Relaxed structures from a DFT study of Zn at the Σ13 (320)[001] symmetric tilt grain boundary in fcc Cu

They can include metastable forms and reference structures, such as a clean host or a free molecule. Learned potentials proposed many of the starting structures, and made any amorphous part.

A slab (Cu149Zn), relaxed in r2SCAN with the first 24 atoms held:
150
Lattice="5.3635 6.4461 0 -5.3635 6.4461 0 0 0 37.28" pbc="T T F"
Cu 0.001 3.443 16.398
Cu -1.787 9.889 16.398
Cu 1.788 9.889 16.398
Cu 0.001 1.024 16.873
Cu -1.787 7.47 16.873
Cu 1.788 7.47 16.873
Cu -1.787 4.942 17.011
Cu 1.788 4.942 17.011
Cu 0.001 11.388 17.011
Cu -1.787 2.52 18.138
Cu 1.788 2.519 18.138
Cu -3.575 6.287 18.144
Cu 0.001 6.287 18.144
Cu 3.576 6.287 18.144
Cu 0.001 8.966 18.138
Cu -1.787 4.937 19.281
Cu 1.788 4.937 19.281
Cu 0.001 11.383 19.281
Cu 0.001 1.023 19.424
Cu -1.787 7.469 19.424
Cu 1.788 7.469 19.424
Cu 0.001 3.444 19.907
Cu -1.787 9.89 19.907
Cu 1.788 9.89 19.907
Cu 0.002 1.496 6.51
Cu -1.785 7.942 6.511
Cu 1.79 7.942 6.51
Cu -1.786 5.475 6.94
Cu 1.79 5.474 6.94
Cu 0.002 11.921 6.94
Cu -1.786 2.986 7.36
Cu 1.79 2.986 7.36
Cu 0.002 9.432 7.361
Cu -3.574 6.944 7.83
Cu 0.002 6.944 7.83
Cu 3.577 6.944 7.829
Cu -3.574 4.456 8.283
Cu 0.002 4.456 8.282
Cu 3.578 4.456 8.283
Cu 0.002 2.005 8.866
Cu -1.786 8.451 8.866
Cu 1.79 8.451 8.866
Cu -1.786 5.961 9.347
Cu 1.79 5.961 9.347
Cu 0.002 12.407 9.347
Cu -1.786 3.485 9.825
Cu 1.789 3.485 9.825
Cu 0.002 9.931 9.825
Cu -3.574 7.449 10.347
Cu 0.001 7.449 10.347
Cu 3.577 7.449 10.347
Cu -3.574 4.963 10.798
Cu 0.001 4.963 10.797
Cu 3.577 4.963 10.798
Cu 0.001 2.487 11.333
Cu -1.787 8.933 11.333
Cu 1.789 8.933 11.333
Cu 0.001 0.013 11.824
Cu -1.787 6.459 11.824
Cu 1.789 6.459 11.824
Cu -1.787 3.963 12.285
Cu 1.789 3.963 12.285
Cu 0.001 10.409 12.285
Cu 0.001 7.95 12.85
Cu 3.577 7.951 12.85
Cu -3.575 7.951 12.85
Cu -3.575 5.461 13.26
Cu 0.001 5.461 13.259
Cu 3.577 5.461 13.26
Cu 0.001 2.972 13.834
Cu -1.787 9.418 13.834
Cu 1.789 9.418 13.834
Cu 0.001 0.527 14.32
Cu -1.787 6.973 14.32
Cu 1.789 6.973 14.321
Cu -1.787 4.44 14.704
Cu 1.789 4.44 14.704
Cu 0.002 10.886 14.704
Cu -3.575 8.464 15.411
Cu 0.001 8.463 15.41
Cu 3.576 8.463 15.411
Cu -3.575 5.968 15.692
Cu 0.001 5.968 15.691
Cu 3.576 5.967 15.692
Cu -3.575 5.969 20.596
Cu 0 5.97 20.595
Cu 3.576 5.969 20.595
Cu -3.575 8.465 20.883
Cu 0.001 8.465 20.88
Cu 3.576 8.464 20.883
Cu -1.786 4.444 21.593
Cu 1.789 4.444 21.593
Cu 0.001 10.89 21.593
Cu 0.001 0.529 21.972
Cu -1.787 6.975 21.974
Cu 1.789 6.975 21.974
Cu 0.001 2.975 22.46
Cu -1.787 9.421 22.46
Cu 1.79 9.421 22.459
Cu -3.574 5.466 23.028
Cu 0.002 5.467 23.026
Cu 3.577 5.466 23.028
Cu -3.574 7.955 23.443
Cu 0.002 7.957 23.435
Cu 3.578 7.955 23.443
Cu -1.786 3.968 24.015
Cu 1.79 3.968 24.015
Cu 0.002 10.415 24.017
Cu 0.002 0.018 24.47
Cu -1.787 6.464 24.473
Cu 1.79 6.463 24.473
Cu 0.002 2.491 24.961
Cu -1.787 8.937 24.96
Cu 1.79 8.937 24.959
Cu -3.572 4.971 25.488
Cu 0.002 4.969 25.485
Cu 3.575 4.97 25.489
Cu -3.574 7.458 25.946
Cu 0.002 7.461 25.93
Cu 3.577 7.458 25.945
Cu -1.785 3.482 26.482
Cu 1.789 3.482 26.483
Cu 0.002 9.929 26.481
Cu -1.784 5.968 26.961
Cu 1.788 5.967 26.961
Cu 0.002 12.413 26.954
Cu 0.002 2.009 27.442
Cu -1.785 8.456 27.443
Cu 1.791 8.456 27.443
Cu -3.573 4.481 27.951
Cu 0.003 4.481 27.95
Cu 3.579 4.479 27.951
Cu -3.572 6.979 28.416
Cu 0.004 6.984 28.398
Cu 3.576 6.977 28.416
Cu -1.786 2.983 28.999
Cu 1.79 2.981 29.002
Cu 0.005 9.431 28.998
Cu -1.785 5.467 29.476
Cu 1.791 5.465 29.476
Cu 0.003 11.914 29.464
Cu 0 1.511 29.912
Cu -1.784 7.965 29.919
Cu 1.793 7.965 29.92
Cu 0.002 3.983 30.359
Cu -1.782 10.444 30.355
Cu 1.79 10.447 30.356
Cu -3.576 6.484 30.774
Zn 0.004 6.482 30.842
Cu 3.581 6.478 30.776

A slab (Cu150Zn), relaxed in r2SCAN with the first 24 atoms held:
151
Lattice="5.3635 6.4461 0 -5.3635 6.4461 0 0 0 37.28" pbc="T T F"
Cu 0.001 3.443 16.398
Cu -1.787 9.889 16.398
Cu 1.788 9.889 16.398
Cu 0.001 1.024 16.873
Cu -1.787 7.47 16.873
Cu 1.788 7.47 16.873
Cu -1.787 4.942 17.011
Cu 1.788 4.942 17.011
Cu 0.001 11.388 17.011
Cu -1.787 2.52 18.138
Cu 1.788 2.519 18.138
Cu -3.575 6.287 18.144
Cu 0.001 6.287 18.144
Cu 3.576 6.287 18.144
Cu 0.001 8.966 18.138
Cu -1.787 4.937 19.281
Cu 1.788 4.937 19.281
Cu 0.001 11.383 19.281
Cu 0.001 1.023 19.424
Cu -1.787 7.469 19.424
Cu 1.788 7.469 19.424
Cu 0.001 3.444 19.907
Cu -1.787 9.89 19.907
Cu 1.788 9.89 19.907
Cu 0.002 1.501 6.509
Cu -1.786 7.947 6.51
Cu 1.79 7.946 6.51
Cu -1.786 5.478 6.939
Cu 1.79 5.478 6.939
Cu 0.002 11.924 6.939
Cu -1.786 2.99 7.359
Cu 1.79 2.99 7.36
Cu 0.002 9.436 7.36
Cu -3.574 6.948 7.829
Cu 0.002 6.947 7.829
Cu 3.578 6.947 7.828
Cu -3.574 4.459 8.282
Cu 0.002 4.459 8.282
Cu 3.578 4.459 8.282
Cu 0.002 2.009 8.865
Cu -1.786 8.455 8.866
Cu 1.79 8.455 8.866
Cu -1.786 5.964 9.347
Cu 1.79 5.964 9.346
Cu 0.002 12.41 9.346
Cu -1.786 3.487 9.824
Cu 1.789 3.487 9.825
Cu 0.002 9.934 9.824
Cu -3.575 7.452 10.347
Cu 0.001 7.452 10.347
Cu 3.577 7.451 10.346
Cu -3.574 4.965 10.798
Cu 0.001 4.965 10.797
Cu 3.577 4.965 10.797
Cu 0.001 2.489 11.332
Cu -1.786 8.935 11.333
Cu 1.789 8.935 11.333
Cu 0.001 0.014 11.823
Cu -1.787 6.46 11.823
Cu 1.789 6.46 11.823
Cu -1.787 3.964 12.284
Cu 1.789 3.964 12.286
Cu 0.001 10.411 12.284
Cu 0.001 7.952 12.85
Cu 3.577 7.952 12.85
Cu -3.575 7.952 12.85
Cu -3.574 5.462 13.259
Cu 0.001 5.462 13.259
Cu 3.577 5.462 13.259
Cu 0.001 2.973 13.833
Cu -1.786 9.419 13.833
Cu 1.789 9.418 13.834
Cu 0.001 0.527 14.32
Cu -1.787 6.973 14.32
Cu 1.789 6.973 14.32
Cu -1.786 4.441 14.704
Cu 1.789 4.441 14.704
Cu 0.002 10.886 14.704
Cu -3.575 8.464 15.41
Cu 0.001 8.464 15.411
Cu 3.576 8.464 15.411
Cu -3.575 5.968 15.691
Cu 0.001 5.968 15.692
Cu 3.576 5.968 15.692
Cu -3.575 5.969 20.597
Cu 0.001 5.969 20.596
Cu 3.576 5.968 20.596
Cu -3.575 8.465 20.88
Cu 0 8.464 20.883
Cu 3.576 8.463 20.883
Cu -1.788 4.443 21.593
Cu 1.788 4.442 21.591
Cu 0.001 10.89 21.593
Cu 0 0.529 21.974
Cu -1.787 6.975 21.974
Cu 1.788 6.975 21.973
Cu -0.001 2.974 22.464
Cu -1.785 9.421 22.463
Cu 1.788 9.419 22.457
Cu -3.575 5.466 23.029
Cu 0.001 5.465 23.025
Cu 3.577 5.465 23.025
Cu -3.574 7.956 23.437
Cu 0.002 7.954 23.446
Cu 3.576 7.954 23.446
Cu -1.79 3.967 24.015
Cu 1.789 3.967 24.009
Cu 0.005 10.413 24.015
Cu -0.001 0.018 24.471
Cu -1.785 6.465 24.471
Cu 1.789 6.463 24.473
Cu -0.002 2.489 24.966
Cu -1.783 8.935 24.966
Cu 1.789 8.935 24.96
Cu -3.574 4.972 25.491
Cu -0.002 4.967 25.48
Cu 3.579 4.967 25.48
Cu -3.575 7.458 25.937
Cu 0.003 7.456 25.953
Cu 3.576 7.456 25.953
Cu -1.792 3.482 26.483
Cu 1.789 3.485 26.463
Cu 0.007 9.928 26.483
Cu -1.786 5.968 26.955
Cu 1.789 5.962 26.955
Cu 0.001 12.414 26.955
Cu 1.79 8.451 27.447
Cu -0.005 2.005 27.454
Cu -1.78 8.451 27.454
Cu -0.01 4.485 27.947
Cu 3.589 4.484 27.947
Cu -3.574 4.484 27.957
Cu -3.574 6.97 28.406
Cu 0.003 6.973 28.427
Cu 3.577 6.973 28.427
Cu 1.79 3.012 28.909
Cu -1.791 2.986 28.999
Cu 0.008 9.432 29
Cu -1.786 5.468 29.472
Cu 1.791 5.471 29.466
Cu 0.003 11.914 29.471
Cu 1.79 7.96 29.922
Cu -0.034 1.508 29.954
Cu -1.75 7.954 29.953
Cu 0 3.987 30.387
Cu -1.783 10.433 30.387
Cu 1.79 10.45 30.357
Cu -3.574 6.48 30.812
Cu 0.014 6.457 30.793
Cu 3.566 6.457 30.793
Zn 1.79 2.488 31.311

A slab (Cu149Zn), relaxed in r2SCAN with the first 24 atoms held:
150
Lattice="5.3635 6.4461 0 -5.3635 6.4461 0 0 0 37.28" pbc="T T F"
Cu 0.001 3.443 16.398
Cu -1.787 9.889 16.398
Cu 1.788 9.889 16.398
Cu 0.001 1.024 16.873
Cu -1.787 7.47 16.873
Cu 1.788 7.47 16.873
Cu -1.787 4.942 17.011
Cu 1.788 4.942 17.011
Cu 0.001 11.388 17.011
Cu -1.787 2.52 18.138
Cu 1.788 2.519 18.138
Cu -3.575 6.287 18.144
Cu 0.001 6.287 18.144
Cu 3.576 6.287 18.144
Cu 0.001 8.966 18.138
Cu -1.787 4.937 19.281
Cu 1.788 4.937 19.281
Cu 0.001 11.383 19.281
Cu 0.001 1.023 19.424
Cu -1.787 7.469 19.424
Cu 1.788 7.469 19.424
Cu 0.001 3.444 19.907
Cu -1.787 9.89 19.907
Cu 1.788 9.89 19.907
Cu 0.002 1.496 6.509
Cu -1.786 7.942 6.509
Cu 1.79 7.943 6.509
Cu -1.786 5.475 6.939
Cu 1.79 5.475 6.939
Cu 0.002 11.921 6.939
Cu -1.786 2.986 7.359
Cu 1.79 2.986 7.359
Cu 0.002 9.432 7.359
Cu -3.574 6.944 7.829
Cu 0.002 6.944 7.829
Cu 3.577 6.944 7.829
Cu -3.574 4.456 8.281
Cu 0.002 4.456 8.282
Cu 3.578 4.456 8.281
Cu 0.002 2.006 8.866
Cu -1.786 8.452 8.866
Cu 1.79 8.452 8.866
Cu -1.786 5.961 9.347
Cu 1.79 5.961 9.347
Cu 0.002 12.407 9.346
Cu -1.786 3.485 9.824
Cu 1.789 3.485 9.824
Cu 0.001 9.931 9.824
Cu -3.574 7.449 10.347
Cu 0.001 7.449 10.347
Cu 3.577 7.449 10.347
Cu -3.574 4.963 10.796
Cu 0.001 4.962 10.797
Cu 3.577 4.963 10.797
Cu 0.001 2.487 11.333
Cu -1.787 8.933 11.333
Cu 1.789 8.933 11.333
Cu 0.001 0.013 11.824
Cu -1.787 6.459 11.824
Cu 1.789 6.458 11.824
Cu -1.787 3.963 12.284
Cu 1.789 3.963 12.284
Cu 0.001 10.409 12.284
Cu -3.575 7.951 12.85
Cu 0.001 7.95 12.85
Cu 3.577 7.95 12.85
Cu -3.574 5.461 13.258
Cu 0.001 5.461 13.259
Cu 3.577 5.461 13.259
Cu 0.001 2.972 13.833
Cu -1.787 9.418 13.833
Cu 1.789 9.418 13.834
Cu 0.001 0.527 14.32
Cu -1.787 6.973 14.32
Cu 1.789 6.973 14.32
Cu -1.787 4.44 14.703
Cu 1.789 4.44 14.703
Cu 0.001 10.886 14.703
Cu -3.575 8.464 15.411
Cu 0 8.463 15.41
Cu 3.576 8.463 15.411
Cu -3.575 5.968 15.691
Cu 0 5.968 15.691
Cu 3.576 5.968 15.691
Cu -3.575 5.97 20.593
Cu 0 5.97 20.596
Cu 3.576 5.97 20.595
Cu -3.575 8.465 20.883
Cu 0 8.464 20.883
Cu 3.576 8.465 20.883
Cu -1.787 4.444 21.593
Cu 1.789 4.444 21.593
Cu 0 10.89 21.593
Cu 0.001 0.53 21.974
Cu -1.787 6.976 21.974
Cu 1.788 6.976 21.973
Cu 0.001 2.976 22.46
Cu -1.787 9.422 22.46
Cu 1.789 9.422 22.46
Cu -3.574 5.468 23.02
Cu 0.002 5.467 23.027
Cu 3.577 5.467 23.027
Cu -3.574 7.957 23.444
Cu 0.001 7.956 23.442
Cu 3.578 7.956 23.442
Cu -1.786 3.969 24.017
Cu 1.789 3.969 24.017
Cu 0.001 10.415 24.017
Cu 0.001 0.019 24.472
Cu -1.787 6.465 24.472
Cu 1.789 6.466 24.471
Cu 0.001 2.493 24.961
Cu -1.786 8.939 24.961
Cu 1.789 8.937 24.96
Cu -3.575 4.973 25.474
Cu 0.001 4.971 25.487
Cu 3.577 4.971 25.487
Cu -3.574 7.46 25.945
Cu 0.001 7.458 25.946
Cu 3.578 7.458 25.946
Cu -1.788 3.484 26.485
Cu 1.789 3.484 26.484
Cu 0.002 9.931 26.485
Cu -1.788 5.968 26.958
Cu 1.789 5.968 26.955
Cu 0.003 12.415 26.958
Cu 0.002 2.011 27.443
Cu -1.786 8.458 27.442
Cu 1.789 8.457 27.44
Cu -3.574 4.486 27.936
Cu -0.001 4.482 27.951
Cu 3.58 4.482 27.951
Cu -3.573 6.986 28.415
Cu 0.003 6.981 28.416
Cu 3.576 6.981 28.416
Cu -1.786 2.985 29.003
Cu 1.79 2.985 29.001
Cu 0.003 9.432 29.002
Cu -1.785 5.477 29.47
Cu 1.79 5.471 29.464
Cu 0.002 11.923 29.47
Cu 0.001 1.523 29.917
Cu -1.784 7.969 29.917
Cu 1.79 7.958 29.921
Cu 0.006 4.004 30.354
Zn 1.791 10.435 30.443
Cu -1.788 10.451 30.354
Cu -3.573 6.494 30.78
Cu 0.003 6.482 30.775
Cu 3.577 6.483 30.775

A slab (Cu149Zn), relaxed in r2SCAN with the first 24 atoms held:
150
Lattice="5.3635 6.4461 0 -5.3635 6.4461 0 0 0 37.28" pbc="T T F"
Cu 0.001 3.443 16.398
Cu -1.787 9.889 16.398
Cu 1.788 9.889 16.398
Cu 0.001 1.024 16.873
Cu -1.787 7.47 16.873
Cu 1.788 7.47 16.873
Cu -1.787 4.942 17.011
Cu 1.788 4.942 17.011
Cu 0.001 11.388 17.011
Cu -1.787 2.52 18.138
Cu 1.788 2.519 18.138
Cu -3.575 6.287 18.144
Cu 0.001 6.287 18.144
Cu 3.576 6.287 18.144
Cu 0.001 8.966 18.138
Cu -1.787 4.937 19.281
Cu 1.788 4.937 19.281
Cu 0.001 11.383 19.281
Cu 0.001 1.023 19.424
Cu -1.787 7.469 19.424
Cu 1.788 7.469 19.424
Cu 0.001 3.444 19.907
Cu -1.787 9.89 19.907
Cu 1.788 9.89 19.907
Cu 0.002 1.517 6.506
Cu -1.816 7.915 6.499
Cu 1.82 7.915 6.499
Cu -1.797 5.466 6.937
Cu 1.801 5.466 6.937
Cu 0.002 11.955 6.93
Zn 0.002 9.45 7.235
Cu -1.79 2.989 7.36
Cu 1.794 2.989 7.36
Cu -3.582 6.948 7.839
Cu 0.002 6.939 7.807
Cu 3.586 6.948 7.839
Cu -3.582 4.46 8.279
Cu 0.002 4.457 8.275
Cu 3.586 4.461 8.278
Cu 0.002 2.011 8.868
Cu -1.787 8.45 8.865
Cu 1.79 8.45 8.865
Cu -1.786 5.962 9.342
Cu 1.789 5.962 9.342
Cu 0.002 12.411 9.357
Cu -1.79 3.487 9.821
Cu 1.793 3.487 9.821
Cu 0.001 9.928 9.823
Cu 0.001 7.448 10.335
Cu -3.575 7.45 10.351
Cu 3.578 7.45 10.351
Cu -3.574 4.962 10.795
Cu 0.001 4.962 10.794
Cu 3.577 4.962 10.795
Cu 0.001 2.487 11.332
Cu -1.786 8.933 11.332
Cu 1.788 8.933 11.332
Cu 0.001 0.011 11.83
Cu -1.785 6.458 11.821
Cu 1.787 6.458 11.821
Cu -1.787 3.962 12.283
Cu 1.789 3.962 12.283
Cu 0.001 10.41 12.285
Cu -3.574 7.951 12.849
Cu 0.001 7.95 12.844
Cu 3.576 7.951 12.849
Cu -3.572 5.46 13.258
Cu 0.001 5.46 13.259
Cu 3.575 5.46 13.258
Cu 0.001 2.971 13.834
Cu -1.786 9.418 13.834
Cu 1.789 9.418 13.834
Cu 0.001 0.527 14.322
Cu -1.786 6.973 14.319
Cu 1.788 6.973 14.319
Cu -1.786 4.44 14.703
Cu 1.788 4.44 14.703
Cu 0.001 10.887 14.704
Cu -3.574 8.463 15.41
Cu 0 8.463 15.408
Cu 3.576 8.463 15.41
Cu -3.574 5.967 15.691
Cu 0 5.967 15.691
Cu 3.576 5.967 15.691
Cu -3.575 5.97 20.596
Cu 0 5.969 20.596
Cu 3.576 5.969 20.595
Cu -3.575 8.465 20.883
Cu 0 8.465 20.883
Cu 3.576 8.465 20.883
Cu -1.787 4.444 21.593
Cu 1.789 4.444 21.593
Cu 0.001 10.891 21.594
Cu 0.001 0.53 21.972
Cu -1.787 6.976 21.973
Cu 1.789 6.976 21.972
Cu 0.001 2.976 22.46
Cu -1.787 9.422 22.46
Cu 1.789 9.422 22.46
Cu -3.574 5.467 23.028
Cu 0.001 5.467 23.028
Cu 3.577 5.467 23.028
Cu -3.574 7.956 23.444
Cu 0.001 7.956 23.444
Cu 3.577 7.956 23.444
Cu -1.787 3.97 24.017
Cu 1.789 3.97 24.017
Cu 0.001 10.416 24.017
Cu 0.001 0.019 24.47
Cu -1.787 6.466 24.47
Cu 1.789 6.466 24.47
Cu 0.001 2.492 24.96
Cu -1.787 8.939 24.96
Cu 1.789 8.939 24.96
Cu -3.575 4.971 25.487
Cu 0.001 4.971 25.487
Cu 3.576 4.971 25.487
Cu -3.575 7.46 25.947
Cu 0.001 7.46 25.947
Cu 3.577 7.46 25.947
Cu -1.787 3.484 26.483
Cu 1.789 3.484 26.484
Cu 0.001 9.93 26.484
Cu -1.787 5.969 26.954
Cu 1.789 5.969 26.954
Cu 0.001 12.415 26.954
Cu 0.002 2.011 27.443
Cu -1.786 8.457 27.443
Cu 1.79 8.457 27.443
Cu -3.574 4.482 27.951
Cu 0.002 4.482 27.951
Cu 3.577 4.482 27.951
Cu -3.574 6.979 28.417
Cu 0.002 6.979 28.417
Cu 3.577 6.979 28.417
Cu -1.786 2.983 29.001
Cu 1.79 2.983 29.001
Cu 0.002 9.429 29.001
Cu -1.786 5.469 29.465
Cu 1.79 5.469 29.465
Cu 0.002 11.915 29.465
Cu 0.002 1.516 29.917
Cu -1.786 7.962 29.917
Cu 1.79 7.962 29.917
Cu 0.002 3.998 30.354
Cu -1.786 10.444 30.354
Cu 1.79 10.444 30.354
Cu -3.574 6.477 30.774
Cu 0.002 6.478 30.774
Cu 3.578 6.477 30.774
